Computed properties of KCa4AsO3 (P-6m2)

The formula and the starting structure were drawn at random, so another structure may well be more stable.

PBE: plane-wave DFT (VASP), gave the structure
HSE06@PBE: hybrid DFT (GPAW), at the PBE geometry
MACE-MPA-0: machine-learned potential, relaxed for itself
mBJ: DFT with a model potential (VASP), at the PBE geometry

Computing times, on virtual CPUs of a shared server
Method | k-points | One run
PBE (VASP) | 4×4×6 | not given
mBJ (VASP) | 4×4×6 | not given
HSE06@PBE (GPAW) | 2×2×3 | 57 s on 4 CPUs
MACE-MPA-0 | n/a | under 1 s on 1 CPU
One run is the wall time to compute the 9-atom cell from scratch, at fixed geometry with those k-points, plus any analysis of its bands, orbitals and charges, which differs between methods.

A machine-learned potential finds that this structure, once disturbed, distorts and gains at least 9 meV per atom. The HSE06@PBE k-mesh misses a band edge, which was reached by a step of 0.21 eV along the PBE bands.

Property | Method and value
Band gap (eV) | PBE gives 1.27, HSE06@PBE gives 1.99, mBJ gives 3.08
Formation energy (eV/atom) | PBE gives −1.936, MACE-MPA-0 gives −1.976
Volume per atom (Å³) | PBE gives 24.52, MACE-MPA-0 gives 24.22
Bulk modulus (GPa) | MACE-MPA-0 gives 39
Harmonic-mean electron mass (m_e) | PBE gives 0.384, mBJ gives 0.722
Harmonic-mean hole mass (m_e) | PBE gives 2.16

In PBE the gap is indirect; the valence edge is mainly As p.

At 0 K, MACE-MPA-0 finds it unstable, with imaginary vibration at the zone centre (down to 48i cm⁻¹).

data_KCa4AsO3
_symmetry_space_group_name_H-M 'P-6m2'
_symmetry_Int_Tables_number 187
_cell_length_a 7.424
_cell_length_b 7.424
_cell_length_c 4.623
_cell_angle_alpha 90
_cell_angle_beta 90
_cell_angle_gamma 120
loop_
_atom_site_label
_atom_site_fract_x
_atom_site_fract_y
_atom_site_fract_z
O1 0.1586 0.3172 0
K1 0 0 0.5
Ca1 0.359 0.1795 0
Ca2 0.3333 0.6667 0
As1 0.6667 0.3333 0.5